Relaxed surfaces of V3P (P42/n)

Miller indices refer to the conventional cell with roughly a = 9.3 Å, c = 4.7 Å. A slab's termination, or an adsorbate's site, needn't be the most stable one. Unless it was free, the lattice is the bulk crystal's, which may come from another functional.

A (110) slab (16 P and 48 V atoms), relaxed in r2SCAN:
64
Lattice="4.7219 0 0 0 13.1363 0 0 0 26.5182" pbc="T T F"
P 0.206 4.93 7.538
P 4.516 11.499 7.538
V 3.629 3.015 7.665
V 2.539 5.352 7.713
V 1.093 9.583 7.665
V 2.183 11.92 7.713
V 0.031 0.651 8.057
P 2.373 1.088 8.105
V 4.691 7.219 8.057
P 2.349 7.656 8.105
V 1.281 3.126 8.769
V 3.44 9.695 8.769
V 1.296 5.856 9.737
V 3.426 12.424 9.737
V 3.734 4.448 9.836
V 0.988 11.016 9.836
V 3.61 2.039 10.04
V 1.112 8.608 10.04
V 1.214 0.603 10.173
V 3.508 7.172 10.173
V 1.299 3.33 11.139
V 3.422 9.898 11.139
P 2.485 5.344 11.69
P 2.237 11.912 11.69
P 0.078 1.539 12.076
P 4.644 8.107 12.076
V 0.098 5.705 12.187
V 4.624 12.273 12.187
V 2.42 1.037 12.405
V 2.302 7.605 12.405
V 3.596 3.446 12.664
V 1.125 10.014 12.664
V 1.125 3.122 13.854
V 3.596 9.691 13.854
V 2.302 5.531 14.113
V 2.42 12.099 14.113
V 4.624 0.863 14.331
V 0.098 7.431 14.331
P 4.644 5.029 14.442
P 0.078 11.597 14.442
P 2.237 1.224 14.828
P 2.485 7.792 14.828
V 3.422 3.239 15.379
V 1.299 9.807 15.379
V 3.508 5.965 16.345
V 1.214 12.533 16.345
V 1.112 4.529 16.478
V 3.61 11.097 16.478
V 0.988 2.12 16.682
V 3.734 8.689 16.682
V 3.426 0.712 16.781
V 1.296 7.28 16.781
V 3.44 3.442 17.749
V 1.281 10.01 17.749
P 2.349 5.48 18.413
P 2.373 12.048 18.413
V 4.691 5.917 18.461
V 0.031 12.485 18.461
V 2.183 1.217 18.805
V 2.539 7.785 18.805
V 1.093 3.553 18.853
V 3.629 10.121 18.853
P 4.516 1.638 18.98
P 0.206 8.206 18.98

A (100) slab (16 P and 48 V atoms), relaxed in r2SCAN with the first 32 atoms held:
64
Lattice="4.7219 0 0 0 9.2888 0 0 0 32.6192" pbc="T T F"
V 1.275 7.735 11.924
V 3.636 6.113 12.01
P 0.08 0.39 12.576
V 2.428 0.95 12.674
V 2.428 3.694 12.882
P 0.08 4.254 12.981
V 3.636 7.82 13.547
V 1.275 6.198 13.632
V 4.655 2.219 14.15
V 1.229 8.971 14.585
P 2.281 2.12 14.71
V 3.59 5.16 14.783
V 1.132 4.129 15.418
P 2.441 7.169 15.49
V 3.493 0.318 15.616
V 0.067 7.07 16.05
V 3.447 3.091 16.569
V 1.086 1.468 16.654
P 4.642 5.034 17.22
V 2.294 5.594 17.319
V 2.294 8.339 17.526
P 4.642 8.899 17.625
V 1.086 3.176 18.191
V 3.447 1.554 18.276
V 0.067 6.863 18.795
V 3.493 4.327 19.229
V 1.132 0.515 19.427
P 2.441 6.764 19.355
P 2.281 2.525 20.135
V 3.59 8.773 20.062
V 1.229 4.962 20.26
V 4.655 2.426 20.695
V 3.251 3.278 7.543
V 1.097 1.394 7.605
P 0.032 5.112 7.838
V 2.388 5.466 8.058
P 4.513 8.849 8.307
V 2.16 8.438 8.559
V 1.045 3.144 8.881
V 3.453 1.602 8.99
V 0.08 6.858 9.474
V 3.491 4.344 9.898
P 2.464 6.692 10.06
V 1.098 0.537 10.157
V 3.571 8.739 10.806
P 2.27 2.545 10.853
V 1.227 4.954 10.997
V 4.64 2.437 11.411
V 1.26 7.799 21.18
V 3.642 6.084 21.259
P 4.709 0.417 21.953
V 2.364 1.002 22.012
V 2.457 3.663 22.195
P 0.123 4.224 22.227
V 3.592 7.742 22.818
V 1.277 6.215 22.886
V 4.688 2.271 23.482
V 1.243 8.893 23.798
V 3.618 5.191 23.911
P 2.298 2.169 24.211
V 3.605 0.093 24.414
V 1.255 4.533 24.504
P 2.425 7.043 25.004
V 0.067 7.019 25.072

A (210) slab (24 P and 72 V atoms), relaxed in r2SCAN:
96
Lattice="4.7219 0 0 0 20.7703 0 0 0 28.0574" pbc="T T F"
P 0.153 15.705 7.241
V 2.502 16.102 7.474
V 1.498 13.783 7.805
V 1.599 10.924 8.336
V 4.69 17.876 8.279
P 2.342 18.252 8.454
V 3.536 12.26 8.576
V 1.075 20.247 8.653
P 2.379 8.467 9.027
V 3.719 14.554 9.106
P 4.528 1.383 9.212
V 2.194 1.78 9.496
V 1.295 16.01 9.508
V 0.01 8.787 9.644
V 1.158 6.317 9.716
V 3.439 20.009 9.724
V 1.345 13.143 9.957
V 4.7 3.579 10.183
P 0.094 11.125 10.194
P 2.323 4.009 10.34
V 3.509 17.117 10.275
V 2.443 10.57 10.412
V 3.553 6.064 10.456
V 1.12 18.543 10.597
V 0.991 0.123 11.141
P 2.494 14.858 11.187
V 3.425 1.539 11.53
V 2.414 8.076 11.466
V 3.67 12.77 11.459
P 0.081 7.59 11.664
V 0.113 15.053 11.756
V 1.208 5.497 11.904
V 3.427 19.408 12.036
V 1.18 2.713 12.203
V 4.688 9.899 12.171
P 4.653 17.397 12.363
V 1.198 12.166 12.489
V 2.312 16.812 12.528
V 3.536 4.073 12.58
P 2.304 10.043 12.746
P 2.224 0.382 13.163
V 3.592 6.291 13.283
V 1.124 19.038 13.511
V 2.359 14.303 13.562
V 4.617 0.539 13.745
P 4.711 13.747 13.736
V 1.208 7.816 13.751
V 3.501 11.724 13.938
V 1.221 4.892 14.119
P 0.011 2.869 14.321
V 3.513 8.8 14.306
V 0.105 16.077 14.312
V 2.363 2.313 14.495
V 3.598 18.348 14.547
V 1.13 10.325 14.774
P 2.498 16.234 14.894
P 2.418 6.573 15.311
V 1.186 12.543 15.478
V 2.41 20.575 15.529
V 3.524 4.451 15.568
P 0.069 19.989 15.694
V 0.034 6.717 15.887
V 3.542 13.903 15.854
V 1.295 17.979 16.021
V 3.514 11.12 16.154
V 4.609 1.563 16.302
P 4.64 9.027 16.394
V 1.297 15.077 16.527
V 1.052 3.847 16.598
V 2.308 8.54 16.591
P 2.228 1.758 16.871
V 3.731 16.493 16.916
V 3.602 18.844 17.46
V 2.279 6.046 17.645
V 1.168 10.553 17.602
P 2.399 12.607 17.717
V 1.213 20.27 17.782
P 4.628 5.491 17.864
V 0.022 13.038 17.875
V 3.376 3.473 18.101
V 3.564 10.299 18.342
V 1.283 17.378 18.333
V 4.712 7.829 18.414
V 3.427 0.606 18.549
V 2.528 14.836 18.561
P 0.194 15.233 18.846
V 1.003 2.062 18.951
P 2.343 8.15 19.03
V 3.647 17.14 19.404
V 1.186 4.356 19.481
P 2.38 19.135 19.603
V 3.122 5.692 19.721
V 0.032 19.511 19.779
V 3.224 2.833 20.252
V 2.219 0.514 20.583
P 4.569 0.911 20.816

A (120) slab (24 P and 72 V atoms), relaxed in r2SCAN with the first 40 atoms held:
96
Lattice="4.7219 0 0 0 20.7703 0 0 0 27.6866" pbc="T T F"
V 4.655 20.438 11.624
V 1.086 8.927 11.736
V 3.59 13.065 11.713
P 4.642 6.83 11.773
V 1.132 11.859 11.82
V 3.636 15.998 11.797
P 0.08 18.094 11.759
V 0.067 4.486 11.909
V 2.428 18.551 12.098
V 1.229 2.131 12.369
P 2.441 4.147 12.365
V 3.447 10.416 12.385
V 3.447 8.278 13.225
P 2.441 14.546 13.244
V 1.229 16.563 13.24
V 2.428 0.142 13.511
V 0.067 14.207 13.701
V 3.636 2.696 13.813
V 1.132 6.834 13.79
P 4.642 11.863 13.836
P 0.08 0.599 13.85
V 3.59 5.628 13.897
V 1.086 9.767 13.874
V 4.655 19.025 13.986
V 2.294 12.32 14.176
V 3.493 16.67 14.446
P 2.281 18.686 14.442
V 1.275 4.185 14.462
V 1.275 2.046 15.302
P 2.281 8.315 15.321
V 3.493 10.332 15.317
V 2.294 14.682 15.588
V 4.655 7.976 15.778
V 3.59 0.603 15.867
P 0.08 5.632 15.913
P 4.642 15.138 15.927
V 1.086 17.235 15.89
V 3.636 3.535 15.951
V 1.132 20.167 15.974
V 0.067 12.794 16.063
P 4.621 19.252 7.536
V 2.279 18.769 7.633
V 1.198 0.522 7.69
V 1.12 3.188 7.793
V 3.398 4.389 7.844
P 2.55 16.471 7.901
V 0.161 16.947 7.923
V 3.376 2.087 8.351
V 1.263 14.669 8.557
P 2.47 6.362 8.971
V 3.468 20.737 9.056
V 0.067 5.836 9.535
V 1.035 8.161 9.586
V 2.411 12.581 9.648
P 0.027 12.98 9.574
V 3.622 15.106 9.602
V 1.087 1.415 9.717
V 3.624 17.995 9.718
V 1.138 19.321 9.65
P 4.646 3.515 9.759
V 2.292 4.064 9.977
P 2.236 10.256 9.995
V 4.608 10.689 10.017
V 1.335 16.69 10.235
V 3.462 8.306 10.369
V 1.246 14.479 11.143
V 3.502 2.007 11.207
P 2.295 20.767 11.177
V 2.286 6.325 11.424
V 2.452 6.147 16.252
V 1.206 10.432 16.489
P 2.425 12.461 16.501
V 3.477 18.755 16.541
V 1.274 4.18 17.326
V 3.391 16.553 17.442
V 0.112 1.779 17.661
P 2.488 2.226 17.712
V 2.301 8.413 17.73
P 4.637 8.956 17.954
V 3.603 11.07 18.004
V 3.576 13.929 18.03
V 1.098 15.239 17.961
V 2.309 20.669 18.035
V 3.696 4.341 18.083
V 4.707 6.613 18.097
V 1.103 18.137 18.081
P 4.691 20.26 18.11
V 1.211 12.483 18.595
P 2.286 6.172 18.667
V 3.458 18.569 19.125
V 1.388 10.376 19.165
V 4.571 16.299 19.764
P 2.182 16.756 19.77
V 3.59 12.022 19.931
P 0.124 14.017 20.144
V 2.473 14.461 20.064
